Relaxed structures: Cs3Na3As2

In Cs3Na3As2, one As atom in 8 was replaced by Si or Sb. All runs used one cell of 32 atoms, in which the atoms and the lattice relaxed.

Cs3Na3As2 (R-3m), relaxed in r2SCAN+D4:
{"group": "R-3m", "cell": {"a": 6.703, "c": 24.922}, "sites": [["As", "6c", 0, 0, 0.25], ["Cs", "3a", 0, 0, 0], ["Cs", "6c", 0, 0, 0.3934], ["Na", "9d", 0, 0.5, 0.5]]}

Si substituting for As in Cs3Na3As2 (R-3m), 1 in 8, spin-polarized, relaxed in r2SCAN (doubtful: the cell's symmetry or starting geometry may have kept it from a lower structure):
{"group": "R3m", "cell": {"a": 13.493, "c": 25.088}, "sites": [["As", "3a", 0, 0, 0.7496], ["As", "9b", 0.1688, 0.3376, 0.5833], ["As", "9b", 0.1706, 0.3412, 0.0832], ["Cs", "3a", 0, 0, 0.3992], ["Cs", "3a", 0, 0, 0.6075], ["Cs", "3a", 0, 0, 0.9958], ["Cs", "9b", 0.0006, 0.5003, 0.3925], ["Cs", "9b", 0.0019, 0.501, 0.6068], ["Cs", "9b", 0.0056, 0.5028, 0.0033], ["Na", "9b", 0.083, 0.1661, 0.1609], ["Na", "9b", 0.1665, 0.0832, 0.8323], ["Na", "18c", 0.0824, 0.4148, 0.1686], ["Si", "3a", 0, 0, 0.2495]]}

Si substituting for As in Cs3Na3As2 (R-3m), 1 in 8, spin-polarized, relaxed in PBEsol (doubtful: the cell's symmetry or starting geometry may have kept it from a lower structure):
{"group": "R3m", "cell": {"a": 13.27, "c": 24.803}, "sites": [["As", "3a", 0, 0, 0.7476], ["As", "9b", 0.1685, 0.3369, 0.5854], ["As", "9b", 0.1702, 0.3403, 0.081], ["Cs", "3a", 0, 0, 0.3992], ["Cs", "3a", 0, 0, 0.6068], ["Cs", "3a", 0, 0, 0.9972], ["Cs", "9b", 0.0006, 0.5003, 0.3932], ["Cs", "9b", 0.0017, 0.5008, 0.606], ["Cs", "9b", 0.0045, 0.5022, 0.0026], ["Na", "9b", 0.083, 0.166, 0.1617], ["Na", "9b", 0.1665, 0.0833, 0.8325], ["Na", "18c", 0.0824, 0.4148, 0.1683], ["Si", "3a", 0, 0, 0.2522]]}

Si substituting for As in Cs3Na3As2 (R-3m), 1 in 8, spin-polarized, relaxed in r2SCAN+D4 (doubtful: the cell's symmetry or starting geometry may have kept it from a lower structure):
{"group": "R3m", "cell": {"a": 13.448, "c": 25.035}, "sites": [["As", "3a", 0, 0, 0.7492], ["As", "9b", 0.1691, 0.3381, 0.5835], ["As", "9b", 0.1708, 0.3416, 0.0831], ["Cs", "3a", 0, 0, 0.3993], ["Cs", "3a", 0, 0, 0.6072], ["Cs", "3a", 0, 0, 0.9949], ["Cs", "9b", 0, 0.5, 0.3927], ["Cs", "9b", 0.0014, 0.5007, 0.6067], ["Cs", "9b", 0.0051, 0.5026, 0.0036], ["Na", "9b", 0.083, 0.166, 0.1607], ["Na", "9b", 0.1665, 0.0833, 0.832], ["Na", "18c", 0.0824, 0.4147, 0.1688], ["Si", "3a", 0, 0, 0.2495]]}

Sb substituting for As in Cs3Na3As2 (R-3m), 1 in 8, relaxed in r2SCAN:
{"group": "R3m", "cell": {"a": 13.536, "c": 25.164}, "sites": [["As", "3a", 0, 0, 0.7503], ["As", "9b", 0.1685, 0.337, 0.5826], ["As", "9b", 0.17, 0.3401, 0.0834], ["Cs", "3a", 0, 0, 0.4026], ["Cs", "3a", 0, 0, 0.6087], ["Cs", "3a", 0, 0, 0.9973], ["Cs", "9b", 0.0042, 0.5021, 0.3916], ["Cs", "9b", 0.0077, 0.5038, 0.6072], ["Cs", "9b", 0.0129, 0.5065, 0.0015], ["Na", "9b", 0.0846, 0.1693, 0.1617], ["Na", "9b", 0.1667, 0.0834, 0.8321], ["Na", "18c", 0.0822, 0.4151, 0.1681], ["Sb", "3a", 0, 0, 0.2519]]}

Sb substituting for As in Cs3Na3As2 (R-3m), 1 in 8, relaxed in PBEsol:
{"group": "R3m", "cell": {"a": 13.318, "c": 24.878}, "sites": [["As", "3a", 0, 0, 0.7482], ["As", "9b", 0.1687, 0.3374, 0.5848], ["As", "9b", 0.1703, 0.3406, 0.0812], ["Cs", "3a", 0, 0, 0.4032], ["Cs", "3a", 0, 0, 0.6082], ["Cs", "3a", 0, 0, 0.9975], ["Cs", "9b", 0.0045, 0.5022, 0.3921], ["Cs", "9b", 0.0078, 0.5039, 0.6066], ["Cs", "9b", 0.014, 0.507, 0.0015], ["Na", "9b", 0.0844, 0.1689, 0.1615], ["Na", "9b", 0.1667, 0.0833, 0.8321], ["Na", "18c", 0.0821, 0.415, 0.1683], ["Sb", "3a", 0, 0, 0.254]]}

Sb substituting for As in Cs3Na3As2 (R-3m), 1 in 8, relaxed in r2SCAN+D4:
{"group": "R3m", "cell": {"a": 13.483, "c": 25.109}, "sites": [["As", "3a", 0, 0, 0.75], ["As", "9b", 0.1685, 0.337, 0.5828], ["As", "9b", 0.17, 0.34, 0.0832], ["Cs", "3a", 0, 0, 0.4027], ["Cs", "3a", 0, 0, 0.6084], ["Cs", "3a", 0, 0, 0.997], ["Cs", "9b", 0.0037, 0.5019, 0.3918], ["Cs", "9b", 0.0074, 0.5037, 0.6071], ["Cs", "9b", 0.0121, 0.506, 0.0016], ["Na", "9b", 0.0846, 0.1691, 0.1617], ["Na", "9b", 0.1668, 0.0834, 0.832], ["Na", "18c", 0.0822, 0.415, 0.1682], ["Sb", "3a", 0, 0, 0.2521]]}

Sb substituting for As in Cs3Na3As2 (R-3m), 1 in 8, relaxed in HSE06:
{"group": "R3m", "cell": {"a": 13.58, "c": 25.125}, "sites": [["As", "3a", 0, 0, 0.7498], ["As", "9b", 0.169, 0.338, 0.5829], ["As", "9b", 0.1705, 0.3411, 0.0832], ["Cs", "3a", 0, 0, 0.403], ["Cs", "3a", 0, 0, 0.6086], ["Cs", "3a", 0, 0, 0.9968], ["Cs", "9b", 0.0047, 0.5023, 0.3918], ["Cs", "9b", 0.0075, 0.5037, 0.6068], ["Cs", "9b", 0.0149, 0.5074, 0.0016], ["Na", "9b", 0.0848, 0.1696, 0.1616], ["Na", "9b", 0.1665, 0.0832, 0.8319], ["Na", "18c", 0.0821, 0.4153, 0.1683], ["Sb", "3a", 0, 0, 0.2519]]}
